Relaxed point defects in TlScZrSe5 (Cmcm)

Each is one defect in a periodic cell, named by the atoms that it adds and removes. Nearby atoms may have rearranged, and its site needn't be the most stable one. Unless it was free, the lattice is the bulk crystal's, which may come from another functional.

Se in place of one Tl atom (Sc6Se31Tl5Zr6, charge -1), loosely relaxed in r2SCAN+rVV10:
48
Lattice="0 0 10.2659 -11.4197 0 0 -5.7098 -10.3234 0" pbc="T T T"
Se -15.234 -8.463 0.221
Se -11.432 -8.521 0.231
Se -7.609 -8.45 0.25
Se -11.413 -4.308 1.391
Se -7.618 -4.307 1.359
Se -3.761 -4.332 1.381
Tl -9.538 -7.053 2.276
Tl -13.422 -7.138 2.373
Zr -9.498 -2.654 2.529
Zr -5.692 -2.712 2.512
Zr -1.896 -2.636 2.537
Se -11.395 -0.695 2.47
Se -7.56 -0.709 2.547
Se -3.825 -0.698 2.542
Se -7.609 -4.289 3.719
Se -3.79 -4.271 3.741
Se -11.424 -4.218 3.761
Se -5.862 -7.784 3.985
Se -8.181 -8.155 4.779
Se -11.408 -8.488 4.932
Se -14.8 -8.345 4.88
Sc -17.035 -10.196 4.977
Sc -7.542 -0.116 5.137
Sc -3.88 -0.1 5.127
Se -9.528 -1.829 5.338
Se -1.816 -1.743 5.33
Se -5.677 -1.987 5.396
Se -5.723 -6.381 6.273
Se -13.292 -6.062 6.552
Se -9.499 -6.111 6.559
Se -5.747 -9.606 7.582
Se -13.34 -9.684 7.696
Se -9.504 -9.659 7.693
Zr -11.422 -7.711 7.748
Zr -15.195 -7.646 7.729
Tl -11.408 -3.112 7.676
Zr -7.643 -7.611 7.798
Tl -7.583 -3.266 7.789
Tl -3.783 -3.246 7.776
Se -5.692 -5.953 8.816
Se -13.289 -6 8.926
Se -9.61 -5.963 8.956
Se -9.519 -1.892 9.973
Se -5.686 -1.916 9.971
Se -1.879 -1.882 9.988
Sc -5.714 -10.263 10.181
Sc -7.639 -0.033 10.234
Sc -3.777 -0.015 10.235

Se in place of one Tl atom (Sc6Se31Tl5Zr6, atomic moments summing to 0.7 μB), loosely relaxed in r2SCAN+rVV10:
48
Lattice="0 0 10.2659 -11.4197 0 0 -5.7098 -10.3234 0" pbc="T T T"
Se -11.437 -8.478 0.221
Se -15.258 -8.427 0.238
Se -7.622 -8.43 0.234
Se -7.644 -4.305 1.349
Se -3.812 -4.32 1.348
Se -11.435 -4.32 1.368
Tl -13.366 -7.127 2.368
Tl -9.488 -7.117 2.388
Zr -5.72 -2.693 2.495
Zr -1.92 -2.655 2.51
Zr -9.528 -2.647 2.51
Se -11.439 -0.705 2.463
Se -7.601 -0.684 2.518
Se -3.832 -0.686 2.52
Se -7.636 -4.271 3.708
Se -3.817 -4.273 3.707
Se -11.433 -4.232 3.733
Se -5.653 -7.74 3.872
Se -11.451 -8.472 4.895
Se -14.93 -8.266 4.927
Se -7.923 -8.308 4.918
Sc -5.75 -10.257 4.969
Sc -7.546 -0.13 5.094
Sc -3.9 -0.108 5.1
Se -9.573 -1.793 5.322
Se -1.886 -1.808 5.335
Se -5.721 -1.978 5.382
Se -5.727 -6.154 6.397
Se -13.326 -6.018 6.572
Se -9.542 -6.04 6.555
Se -5.728 -9.604 7.59
Se -13.386 -9.626 7.652
Se -9.529 -9.634 7.66
Zr -11.44 -7.678 7.732
Tl -11.418 -3.09 7.681
Zr -15.246 -7.596 7.777
Zr -7.632 -7.617 7.755
Tl -7.634 -3.18 7.787
Tl -3.802 -3.184 7.775
Se -5.742 -5.915 8.83
Se -13.302 -5.99 8.938
Se -9.572 -5.999 8.921
Se -9.534 -1.859 9.971
Se -5.72 -1.88 9.966
Se -1.903 -1.865 9.967
Sc -13.363 -10.307 10.212
Sc -9.507 -10.316 10.217
Sc -5.731 -10.255 10.179

Se in place of one Tl atom (Sc6Se31Tl5Zr6, charge +1), loosely relaxed in HSE06:
48
Lattice="0 0 10.2659 -11.4197 0 0 -5.7098 -10.3234 0" pbc="T T T"
Se -11.423 -8.451 0.154
Se -15.212 -8.4 0.254
Se -7.635 -8.404 0.252
Se -7.623 -4.257 1.337
Se -3.783 -4.263 1.335
Se -11.411 -4.29 1.367
Tl -13.33 -7.153 2.421
Tl -9.513 -7.146 2.415
Zr -5.699 -2.658 2.476
Zr -9.51 -2.64 2.511
Zr -1.894 -2.649 2.516
Se -11.415 -0.696 2.539
Se -7.587 -0.663 2.49
Se -3.794 -0.664 2.491
Se -11.41 -4.231 3.715
Se -7.61 -4.227 3.678
Se -3.806 -4.247 3.676
Se -5.717 -7.658 3.83
Se -11.422 -8.519 4.879
Se -7.615 -8.35 5.06
Se -15.242 -8.345 5.052
Sc -7.512 -0.171 5.05
Sc -3.901 -0.171 5.051
Sc -11.426 -0.112 5.091
Se -9.5 -1.873 5.347
Se -5.701 -1.992 5.356
Se -1.904 -1.885 5.356
Se -13.324 -6.036 6.536
Se -9.513 -6.041 6.537
Se -5.711 -5.948 6.627
Se -13.421 -9.562 7.573
Se -9.455 -9.567 7.577
Se -5.722 -9.561 7.682
Zr -11.424 -7.663 7.674
Zr -15.261 -7.558 7.833
Zr -7.589 -7.563 7.838
Tl -11.404 -3.108 7.778
Tl -7.645 -3.136 7.826
Tl -3.753 -3.139 7.819
Se -13.276 -5.994 8.882
Se -9.576 -5.993 8.882
Se -5.716 -5.937 8.986
Se -9.534 -1.818 10.018
Se -5.7 -1.832 9.976
Se -1.866 -1.822 10.017
Sc -13.347 -10.278 10.169
Sc -9.489 -10.284 10.169
Sc -5.71 -10.22 10.26

Se in place of one Tl atom (Sc6Se31Tl5Zr6, charge -1), relaxed in HSE06:
48
Lattice="0 0 10.2659 -11.4197 0 0 -5.7098 -10.3234 0" pbc="T T T"
Se -15.233 -8.49 0.183
Se -11.435 -8.536 0.223
Se -7.601 -8.472 0.223
Se -11.41 -4.272 1.393
Se -7.601 -4.289 1.375
Se -3.751 -4.304 1.4
Tl -9.515 -7.045 2.236
Tl -13.451 -7.204 2.451
Zr -5.676 -2.691 2.519
Zr -9.483 -2.644 2.524
Zr -1.879 -2.619 2.538
Se -11.376 -0.693 2.468
Se -3.809 -0.691 2.531
Se -7.549 -0.707 2.553
Se -11.403 -4.205 3.738
Se -7.597 -4.243 3.713
Se -3.765 -4.229 3.737
Se -6.067 -7.785 3.985
Se -8.256 -8.08 4.814
Se -14.844 -8.442 4.931
Sc -16.954 -10.177 4.97
Se -11.383 -8.48 4.957
Sc -3.885 -0.106 5.113
Sc -7.516 -0.103 5.155
Se -9.489 -1.842 5.319
Se -1.789 -1.697 5.288
Se -5.647 -1.995 5.38
Se -5.745 -6.401 6.259
Se -13.298 -6.067 6.572
Se -9.537 -6.036 6.644
Se -5.788 -9.618 7.577
Tl -11.402 -3.055 7.634
Se -13.326 -9.698 7.707
Se -9.508 -9.645 7.681
Zr -15.215 -7.694 7.687
Tl -3.757 -3.227 7.744
Zr -11.434 -7.72 7.757
Zr -7.657 -7.605 7.801
Tl -7.558 -3.236 7.773
Se -5.683 -5.989 8.772
Se -13.329 -6.085 8.916
Se -9.622 -6.03 9.003
Se -9.509 -1.902 9.985
Se -5.675 -1.919 9.993
Se -1.876 -1.887 10.007
Sc -5.703 -10.289 10.175
Sc -7.632 -0.044 10.246
Sc -3.775 -0.018 10.223

Se in place of one Tl atom (Sc6Se31Tl5Zr6, atomic moments summing to 0.7 μB), loosely relaxed in HSE06:
48
Lattice="0 0 10.2659 -11.4197 0 0 -5.7098 -10.3234 0" pbc="T T T"
Se -11.44 -8.49 0.197
Se -15.241 -8.445 0.205
Se -7.641 -8.447 0.199
Se -11.435 -4.297 1.376
Se -7.649 -4.269 1.359
Se -3.807 -4.283 1.359
Tl -13.38 -7.132 2.369
Tl -9.484 -7.13 2.391
Zr -5.72 -2.674 2.5
Zr -9.528 -2.636 2.513
Zr -1.919 -2.646 2.514
Se -11.438 -0.711 2.455
Se -7.596 -0.678 2.504
Se -3.83 -0.684 2.515
Se -11.43 -4.213 3.723
Se -7.635 -4.23 3.703
Se -3.817 -4.242 3.702
Se -5.631 -7.785 3.93
Se -11.456 -8.479 4.907
Sc -5.752 -10.264 4.969
Se -14.946 -8.271 4.979
Se -7.903 -8.317 4.959
Sc -7.546 -0.134 5.077
Sc -3.897 -0.105 5.091
Se -9.573 -1.796 5.301
Se -1.887 -1.815 5.314
Se -5.717 -1.971 5.36
Se -5.728 -6.131 6.464
Se -9.555 -6.057 6.558
Se -13.319 -6.028 6.58
Se -13.392 -9.62 7.63
Se -9.538 -9.634 7.65
Se -5.728 -9.58 7.584
Zr -11.443 -7.687 7.719
Zr -7.648 -7.629 7.748
Tl -11.416 -3.076 7.669
Zr -15.237 -7.599 7.778
Tl -7.643 -3.161 7.783
Tl -3.788 -3.164 7.773
Se -5.748 -5.956 8.843
Se -13.292 -6.022 8.931
Se -9.578 -6.034 8.908
Se -9.543 -1.86 9.991
Se -5.717 -1.885 9.983
Se -1.892 -1.866 9.988
Sc -13.361 -10.319 10.192
Sc -5.73 -10.253 10.174
Sc -3.798 -0.004 10.206

Zr in place of one Tl atom (Sc6Se30Tl5Zr7, charge +1), loosely relaxed in r2SCAN+rVV10:
48
Lattice="0 0 10.2659 -11.4197 0 0 -5.7098 -10.3234 0" pbc="T T T"
Se -11.404 -8.623 0.137
Se -15.169 -8.605 0.225
Se -7.604 -8.536 0.298
Se -4.741 -5.406 1.525
Se -11.611 -4.257 1.524
Se -7.953 -4.305 1.488
Tl -13.337 -7.106 2.247
Tl -9.635 -7.148 2.267
Zr -5.686 -2.854 2.468
Se -3.871 -0.751 2.479
Se -7.516 -0.731 2.501
Se -11.38 -0.552 2.495
Zr -9.55 -2.509 2.614
Zr -1.802 -2.485 2.659
Se -7.471 -4.419 3.826
Se -3.688 -4.288 3.754
Se -11.28 -4.168 3.859
Zr -5.573 -6.585 3.97
Se -7.512 -8.256 4.374
Se -15.163 -8.254 4.67
Se -11.391 -8.341 4.836
Sc -13.198 -10.279 5.043
Sc -9.571 -10.25 5.019
Sc -5.688 -10.176 5.027
Se -5.666 -1.823 5.328
Se -9.501 -1.675 5.337
Se -1.869 -1.652 5.343
Se -5.721 -5.877 6.49
Se -9.449 -6.051 6.612
Se -13.301 -5.985 6.629
Se -13.406 -9.561 7.605
Se -9.355 -9.545 7.604
Se -5.716 -9.494 7.619
Tl -3.845 -3.292 7.636
Tl -11.422 -3.12 7.648
Zr -11.393 -7.701 7.72
Tl -7.562 -3.222 7.676
Zr -15.274 -7.492 7.893
Zr -7.509 -7.484 8.013
Se -13.234 -6.037 8.994
Se -9.58 -5.956 8.973
Se -5.612 -5.947 9.396
Se -5.647 -2.082 10.019
Se -9.521 -1.982 9.986
Se -1.88 -2.016 10.102
Sc -7.597 -0.145 10.135
Sc -3.768 -0.108 10.139
Sc -11.41 -0.045 10.154

Zr in place of one Tl atom (Sc6Se30Tl5Zr7, charge +3), loosely relaxed in r2SCAN+rVV10:
48
Lattice="0 0 10.2659 -11.4197 0 0 -5.7098 -10.3234 0" pbc="T T T"
Se -11.421 -8.491 0.212
Se -7.544 -8.553 0.312
Se -15.347 -8.401 0.458
Se -3.766 -4.242 1.419
Se -11.293 -4.226 1.453
Se -7.128 -5.869 1.631
Zr -5.899 -8.114 2.539
Tl -13.276 -7.013 2.464
Zr -5.568 -2.483 2.547
Se -11.477 -0.559 2.526
Se -7.574 -0.595 2.546
Tl -9.799 -7.099 2.59
Zr -1.919 -2.61 2.557
Zr -9.551 -2.495 2.59
Se -3.734 -0.55 2.554
Se -7.481 -4.193 3.388
Se -3.791 -4.172 3.781
Se -11.41 -4.097 3.813
Se -15.418 -8.279 4.385
Se -7.581 -8.35 4.652
Se -11.486 -8.347 4.973
Sc -13.333 -10.206 5.072
Sc -9.605 -10.243 5.123
Sc -0.019 -0.01 5.16
Se -9.485 -1.778 5.314
Se -5.756 -1.771 5.328
Se -1.932 -1.763 5.38
Se -5.601 -6.085 6.555
Se -13.37 -6.023 6.641
Se -9.48 -5.979 6.583
Tl -11.425 -3.181 7.643
Tl -7.603 -3.184 7.608
Tl -3.826 -3.131 7.62
Se -9.465 -9.568 7.685
Se -13.482 -9.54 7.697
Se -5.683 -9.533 7.671
Zr -7.589 -7.579 7.749
Zr -11.435 -7.634 7.767
Zr -15.258 -7.528 8.019
Se -5.848 -5.859 8.935
Se -9.532 -6.036 8.951
Se -13.29 -5.932 9.012
Se -1.911 -1.903 9.983
Se -9.433 -1.96 10.099
Se -5.769 -1.95 10.086
Sc -11.373 -0.163 10.129
Sc -3.868 -0.083 10.217
Sc -13.309 -10.317 10.261

Zr in place of one Tl atom (Sc6Se30Tl5Zr7, charge -1), loosely relaxed in r2SCAN+rVV10:
48
Lattice="0 0 10.2659 -11.4197 0 0 -5.7098 -10.3234 0" pbc="T T T"
Sc -5.781 -10.141 0.003
Sc -13.352 -10.141 0.064
Sc -9.615 -10.14 0.089
Se -11.507 -8.274 0.216
Se -7.606 -8.332 0.82
Se -15.372 -8.263 0.854
Se -11.565 -4.036 1.159
Se -3.807 -4.235 1.303
Se -7.836 -4.085 1.481
Zr -9.566 -2.454 2.335
Zr -1.928 -2.471 2.454
Zr -5.724 -2.825 2.6
Se -7.544 -0.65 2.599
Se -3.937 -0.675 2.603
Se -11.47 -0.51 2.622
Tl -13.055 -7.077 2.694
Zr -5.861 -8.042 2.752
Tl -9.456 -6.675 2.815
Se -11.324 -4.12 3.516
Se -6.332 -5.639 3.635
Se -3.455 -4.246 3.635
Se -15.321 -8.514 4.724
Se -7.636 -8.664 4.759
Se -11.468 -8.634 4.938
Sc -3.902 -0.177 5.196
Sc -7.643 -0.134 5.201
Se -5.8 -2.09 5.338
Se -9.499 -2.023 5.292
Sc -11.444 -0.211 5.297
Se -1.934 -1.981 5.455
Se -9.627 -6.059 5.956
Se -5.83 -5.798 6.204
Se -13.366 -5.931 6.329
Zr -15.372 -7.502 7.358
Zr -7.772 -7.31 7.429
Zr -11.346 -7.485 7.593
Tl -11.15 -3.572 7.62
Se -9.476 -9.489 7.723
Se -13.469 -9.433 7.711
Se -5.84 -9.415 7.714
Tl -3.92 -3.16 7.853
Tl -7.736 -3.503 8.079
Se -13.412 -5.961 8.696
Se -5.695 -6.062 8.81
Se -9.418 -6.14 9.126
Se -9.585 -1.556 9.927
Se -1.965 -1.603 9.96
Se -5.76 -1.719 10.07

Zr in place of one Tl atom (Sc6Se30Tl5Zr7, atomic moments summing to 0.6 μB), loosely relaxed in r2SCAN+rVV10:
48
Lattice="0 0 10.2659 -11.4197 0 0 -5.7098 -10.3234 0" pbc="T T T"
Se -11.406 -8.639 0.113
Se -15.179 -8.637 0.182
Se -7.61 -8.561 0.22
Se -4.814 -5.486 1.426
Se -11.623 -4.269 1.521
Se -7.975 -4.269 1.467
Tl -13.363 -7.116 2.211
Tl -9.567 -7.202 2.274
Zr -5.673 -2.897 2.475
Se -7.524 -0.744 2.473
Se -3.876 -0.745 2.465
Se -11.437 -0.565 2.466
Zr -9.599 -2.505 2.621
Zr -1.868 -2.547 2.691
Se -7.498 -4.464 3.796
Se -3.671 -4.354 3.768
Zr -5.526 -6.482 3.909
Se -11.287 -4.219 3.854
Se -7.523 -8.23 4.537
Se -15.182 -8.273 4.648
Se -11.413 -8.35 4.818
Sc -13.229 -10.279 4.997
Sc -9.552 -10.23 4.987
Sc -5.698 -10.157 4.992
Se -5.673 -1.814 5.301
Se -9.524 -1.692 5.322
Se -1.878 -1.668 5.343
Se -5.733 -5.871 6.475
Se -13.327 -6 6.61
Se -9.495 -6.048 6.577
Tl -3.84 -3.274 7.538
Se -13.406 -9.586 7.577
Se -9.388 -9.573 7.58
Se -5.699 -9.527 7.594
Tl -7.558 -3.225 7.628
Tl -11.431 -3.141 7.629
Zr -11.406 -7.717 7.693
Zr -15.276 -7.521 7.864
Zr -7.527 -7.529 7.878
Se -9.541 -6.009 8.945
Se -13.225 -6.061 8.973
Se -5.613 -5.952 9.328
Se -9.535 -2.004 9.948
Se -5.656 -2.097 9.979
Se -1.898 -2.052 10.052
Sc -7.595 -0.173 10.119
Sc -11.431 -0.085 10.136
Sc -3.774 -0.146 10.126

Zr in place of one Tl atom (Sc6Se30Tl5Zr7, charge +2, atomic moments summing to 0.6 μB), loosely relaxed in r2SCAN+rVV10:
48
Lattice="0 0 10.2659 -11.4197 0 0 -5.7098 -10.3234 0" pbc="T T T"
Se -11.437 -8.578 0.2
Se -7.625 -8.573 0.359
Se -15.338 -8.451 0.441
Se -3.493 -4.318 1.466
Se -11.257 -4.181 1.505
Se -6.534 -5.512 1.741
Zr -5.859 -7.959 2.421
Tl -13.167 -7.037 2.438
Tl -9.613 -6.934 2.438
Zr -5.685 -2.84 2.527
Se -7.514 -0.678 2.522
Se -3.89 -0.699 2.54
Se -11.493 -0.504 2.513
Zr -1.918 -2.537 2.607
Zr -9.585 -2.441 2.65
Se -7.793 -4.152 3.661
Se -3.751 -4.246 3.809
Se -11.491 -4.105 3.856
Se -15.389 -8.237 4.336
Se -7.607 -8.282 4.506
Se -11.456 -8.297 4.921
Sc -13.32 -10.165 5.028
Sc -9.593 -10.202 5.061
Sc -5.76 -10.191 5.102
Se -5.745 -1.764 5.316
Se -9.532 -1.651 5.355
Se -1.925 -1.676 5.39
Se -5.681 -6.091 6.611
Se -13.388 -6.044 6.644
Se -9.495 -6.023 6.636
Tl -7.602 -3.173 7.499
Tl -11.431 -3.16 7.59
Tl -3.857 -3.144 7.55
Se -13.489 -9.557 7.672
Se -9.479 -9.587 7.678
Se -5.724 -9.537 7.678
Zr -11.449 -7.664 7.78
Zr -7.622 -7.59 7.888
Zr -15.284 -7.551 8.002
Se -13.309 -5.964 9.014
Se -9.581 -6.025 9.007
Se -5.826 -5.897 9.033
Se -1.925 -1.957 9.951
Se -5.783 -2.07 10.053
Se -9.495 -1.979 10.078
Sc -11.441 -0.183 10.147
Sc -3.886 -0.175 10.223
Sc -7.617 -0.094 10.235

Zr in place of one Tl atom (Sc6Se30Tl5Zr7, charge +3), relaxed in HSE06:
48
Lattice="0 0 10.2659 -11.4197 0 0 -5.7098 -10.3234 0" pbc="T T T"
Sc -13.312 -10.311 0.001
Se -11.415 -8.5 0.188
Se -7.547 -8.549 0.317
Se -15.362 -8.397 0.468
Se -3.75 -4.209 1.426
Se -11.305 -4.188 1.46
Se -7.099 -5.852 1.677
Zr -5.921 -8.114 2.536
Tl -13.276 -7.036 2.458
Zr -5.551 -2.476 2.545
Se -11.493 -0.552 2.524
Se -7.573 -0.603 2.544
Tl -9.788 -7.103 2.571
Zr -1.916 -2.594 2.557
Zr -9.568 -2.482 2.592
Se -3.719 -0.543 2.556
Se -7.483 -4.209 3.381
Se -11.413 -4.068 3.803
Se -3.776 -4.141 3.77
Se -15.435 -8.276 4.349
Se -7.579 -8.354 4.647
Se -11.485 -8.345 4.981
Sc -5.727 -10.317 5.146
Sc -13.336 -10.191 5.065
Sc -9.604 -10.239 5.118
Se -9.484 -1.761 5.299
Se -5.76 -1.76 5.306
Se -1.928 -1.75 5.355
Se -5.607 -6.125 6.572
Se -9.481 -6.023 6.596
Se -13.384 -6.066 6.652
Tl -11.424 -3.175 7.644
Tl -7.598 -3.16 7.616
Tl -3.825 -3.102 7.622
Se -9.462 -9.582 7.688
Se -13.482 -9.548 7.698
Se -5.685 -9.55 7.674
Zr -11.432 -7.655 7.76
Zr -7.591 -7.604 7.758
Zr -15.262 -7.553 8.029
Se -9.528 -6.067 8.945
Se -5.841 -5.895 8.927
Se -13.283 -5.976 9.003
Se -1.909 -1.905 10.001
Se -9.444 -1.935 10.121
Se -5.764 -1.932 10.102
Sc -11.392 -0.149 10.142
Sc -3.854 -0.078 10.224

Zr in place of one Tl atom (Sc6Se30Tl5Zr7, charge +2, atomic moments summing to 0.6 μB), relaxed in HSE06:
48
Lattice="0 0 10.2659 -11.4197 0 0 -5.7098 -10.3234 0" pbc="T T T"
Se -11.431 -8.583 0.177
Se -7.626 -8.573 0.36
Se -15.343 -8.448 0.443
Se -3.512 -4.291 1.465
Se -11.272 -4.148 1.503
Se -6.536 -5.548 1.771
Zr -5.858 -7.966 2.435
Tl -13.175 -7.053 2.438
Tl -9.611 -6.946 2.451
Zr -5.672 -2.813 2.531
Se -7.512 -0.686 2.523
Se -3.883 -0.694 2.534
Se -11.497 -0.496 2.515
Zr -1.919 -2.524 2.591
Zr -9.591 -2.431 2.637
Se -7.79 -4.141 3.602
Se -3.742 -4.212 3.793
Se -11.484 -4.053 3.837
Se -15.394 -8.235 4.323
Se -7.609 -8.284 4.509
Se -11.459 -8.305 4.94
Sc -13.319 -10.17 5.024
Sc -9.59 -10.204 5.055
Sc -5.76 -10.18 5.097
Se -5.743 -1.761 5.288
Se -9.535 -1.639 5.33
Se -1.921 -1.669 5.364
Se -9.489 -6.056 6.646
Se -5.684 -6.124 6.644
Se -13.405 -6.079 6.661
Tl -7.597 -3.146 7.501
Tl -11.43 -3.14 7.594
Tl -3.852 -3.108 7.551
Se -13.493 -9.564 7.675
Se -9.474 -9.594 7.676
Se -5.726 -9.547 7.685
Zr -11.45 -7.682 7.771
Zr -7.625 -7.608 7.899
Zr -15.286 -7.57 8.027
Se -9.588 -6.062 8.995
Se -13.299 -6.007 9.011
Se -5.826 -5.935 9.035
Se -1.92 -1.945 9.976
Se -5.781 -2.064 10.072
Se -9.494 -1.959 10.098
Sc -11.441 -0.165 10.16
Sc -3.883 -0.172 10.223
Sc -7.611 -0.092 10.245

Zr in place of one Tl atom (Sc6Se30Tl5Zr7, charge +1), loosely relaxed in HSE06:
48
Lattice="0 0 10.2659 -11.4197 0 0 -5.7098 -10.3234 0" pbc="T T T"
Se -11.409 -8.625 0.12
Se -15.165 -8.603 0.209
Se -7.611 -8.539 0.287
Se -4.767 -5.426 1.532
Se -7.943 -4.288 1.508
Se -11.594 -4.228 1.534
Tl -13.353 -7.102 2.232
Tl -9.626 -7.152 2.258
Zr -5.685 -2.861 2.476
Se -7.51 -0.754 2.5
Se -3.87 -0.759 2.482
Se -11.382 -0.551 2.489
Zr -9.561 -2.498 2.61
Zr -1.803 -2.48 2.656
Se -3.699 -4.299 3.708
Se -7.469 -4.418 3.821
Se -11.29 -4.136 3.855
Zr -5.582 -6.575 3.991
Se -7.497 -8.245 4.348
Se -15.172 -8.235 4.667
Se -11.391 -8.347 4.857
Sc -13.195 -10.281 5.041
Sc -9.575 -10.252 5.023
Sc -5.682 -10.172 5.019
Se -5.667 -1.829 5.298
Se -9.502 -1.666 5.317
Se -1.87 -1.641 5.322
Se -5.718 -5.893 6.524
Se -9.439 -6.08 6.62
Se -13.295 -6.016 6.632
Se -13.417 -9.551 7.601
Se -9.352 -9.538 7.606
Se -5.712 -9.472 7.615
Tl -3.847 -3.295 7.635
Zr -11.392 -7.709 7.716
Tl -7.551 -3.218 7.685
Tl -11.418 -3.108 7.657
Zr -15.268 -7.487 7.906
Zr -7.51 -7.489 8.026
Se -13.217 -6.053 8.979
Se -9.588 -5.98 8.963
Se -5.617 -5.98 9.423
Se -5.642 -2.078 10.04
Se -9.525 -1.971 10.01
Se -1.875 -2.004 10.12
Sc -7.596 -0.147 10.137
Sc -3.769 -0.107 10.147
Sc -11.41 -0.036 10.157

Zr in place of one Tl atom (Sc6Se30Tl5Zr7, charge -1), relaxed in HSE06:
48
Lattice="0 0 10.2659 -11.4197 0 0 -5.7098 -10.3234 0" pbc="T T T"
Sc -5.775 -10.122 0.012
Sc -13.348 -10.146 0.069
Sc -9.619 -10.132 0.095
Se -11.515 -8.276 0.189
Se -7.602 -8.33 0.847
Se -15.368 -8.264 0.864
Se -11.56 -4.008 1.169
Se -3.798 -4.215 1.32
Se -7.84 -4.072 1.524
Zr -9.568 -2.438 2.335
Zr -1.932 -2.458 2.457
Zr -5.716 -2.833 2.607
Se -7.532 -0.669 2.603
Se -3.945 -0.689 2.603
Se -11.48 -0.518 2.622
Tl -13.06 -7.098 2.692
Zr -5.85 -8.045 2.756
Tl -9.44 -6.651 2.855
Se -11.332 -4.078 3.508
Se -6.289 -5.676 3.624
Se -3.462 -4.222 3.635
Se -15.319 -8.52 4.732
Se -7.637 -8.655 4.755
Se -11.473 -8.639 4.956
Sc -3.907 -0.175 5.19
Sc -7.639 -0.14 5.203
Se -5.795 -2.094 5.323
Se -9.508 -2.012 5.277
Sc -11.447 -0.198 5.287
Se -1.935 -1.97 5.426
Se -9.646 -6.077 5.959
Se -5.84 -5.824 6.188
Se -13.358 -5.962 6.323
Zr -15.374 -7.505 7.336
Zr -7.79 -7.316 7.407
Zr -11.349 -7.496 7.589
Tl -11.146 -3.584 7.602
Se -9.478 -9.488 7.721
Se -13.479 -9.426 7.712
Se -5.845 -9.399 7.705
Tl -3.905 -3.137 7.85
Tl -7.718 -3.499 8.091
Se -13.424 -5.984 8.672
Se -5.701 -6.079 8.767
Se -9.42 -6.171 9.103
Se -9.587 -1.555 9.942
Se -1.964 -1.581 9.998
Se -5.756 -1.727 10.102

Zr in place of one Tl atom (Sc6Se30Tl5Zr7, atomic moments summing to 0.6 μB), loosely relaxed in HSE06:
48
Lattice="0 0 10.2659 -11.4197 0 0 -5.7098 -10.3234 0" pbc="T T T"
Se -11.407 -8.641 0.099
Se -15.178 -8.631 0.164
Se -7.616 -8.567 0.197
Se -4.86 -5.512 1.421
Se -7.971 -4.26 1.487
Se -11.611 -4.239 1.534
Tl -13.387 -7.109 2.205
Tl -9.539 -7.216 2.278
Zr -5.673 -2.922 2.481
Se -7.513 -0.778 2.473
Se -3.879 -0.77 2.465
Se -11.445 -0.568 2.463
Zr -9.606 -2.492 2.612
Zr -1.874 -2.545 2.698
Se -3.675 -4.365 3.733
Se -7.505 -4.455 3.793
Zr -5.527 -6.456 3.917
Se -11.293 -4.178 3.853
Se -7.506 -8.216 4.528
Se -15.185 -8.258 4.648
Se -11.414 -8.354 4.838
Sc -13.223 -10.282 4.997
Sc -9.553 -10.227 4.984
Sc -5.691 -10.146 4.985
Se -5.669 -1.824 5.27
Se -9.522 -1.681 5.302
Se -1.879 -1.65 5.326
Se -5.727 -5.883 6.507
Se -9.49 -6.079 6.581
Se -13.319 -6.034 6.608
Se -13.413 -9.577 7.575
Se -9.387 -9.57 7.577
Se -5.696 -9.508 7.592
Tl -3.841 -3.273 7.551
Tl -7.545 -3.213 7.637
Tl -11.433 -3.117 7.641
Zr -11.404 -7.727 7.69
Zr -15.273 -7.519 7.862
Zr -7.53 -7.536 7.88
Se -9.547 -6.028 8.929
Se -13.212 -6.079 8.955
Se -5.625 -5.983 9.342
Se -5.654 -2.096 10.006
Se -9.534 -1.992 9.974
Se -1.893 -2.039 10.08
Sc -7.595 -0.169 10.122
Sc -11.428 -0.076 10.138
Sc -3.775 -0.147 10.127

Zr in place of one Sc atom (Sc5Se30Tl6Zr7, charge +3), loosely relaxed in r2SCAN+rVV10:
48
Lattice="0 0 10.2659 -11.4197 0 0 -5.7098 -10.3234 0" pbc="T T T"
Sc -4.196 -0.008 0.012
Se -7.605 -8.979 0.194
Se -15.144 -8.357 0.347
Se -11.508 -8.364 0.329
Se -11.467 -4.13 1.274
Se -3.782 -4.138 1.287
Se -7.622 -4.315 1.395
Zr -9.491 -2.671 2.572
Zr -5.733 -2.664 2.566
Zr -1.92 -2.528 2.562
Se -7.609 -0.683 2.562
Se -11.329 -0.623 2.558
Se -3.865 -0.623 2.571
Tl -9.522 -7.2 2.737
Tl -5.746 -7.142 2.789
Tl -13.314 -7.031 2.764
Se -11.44 -4.278 3.635
Se -3.771 -4.272 3.653
Se -7.607 -4.314 3.759
Se -7.622 -8.47 4.939
Se -15.243 -8.436 4.894
Se -11.428 -8.433 4.891
Sc -11.401 -0.004 5.131
Sc -7.611 -0.003 5.13
Sc -3.832 -0.006 5.144
Se -1.893 -1.865 5.332
Se -9.519 -1.899 5.366
Se -5.708 -1.896 5.376
Se -13.334 -6.018 6.501
Se -9.509 -6.051 6.624
Se -5.764 -6.055 6.617
Tl -7.588 -3.289 7.5
Tl -11.431 -3.188 7.476
Tl -3.789 -3.125 7.545
Se -9.613 -9.7 7.714
Se -5.655 -9.713 7.703
Se -13.355 -9.644 7.701
Zr -7.634 -7.801 7.706
Zr -15.215 -7.655 7.678
Zr -11.454 -7.666 7.708
Se -13.345 -6.014 8.866
Se -9.495 -6.193 8.987
Se -5.756 -6.2 8.981
Se -9.428 -1.961 9.926
Se -5.793 -1.964 9.943
Se -1.888 -1.351 10.076
Zr -16.675 -10.317 10.263
Sc -7.54 0.001 10.265
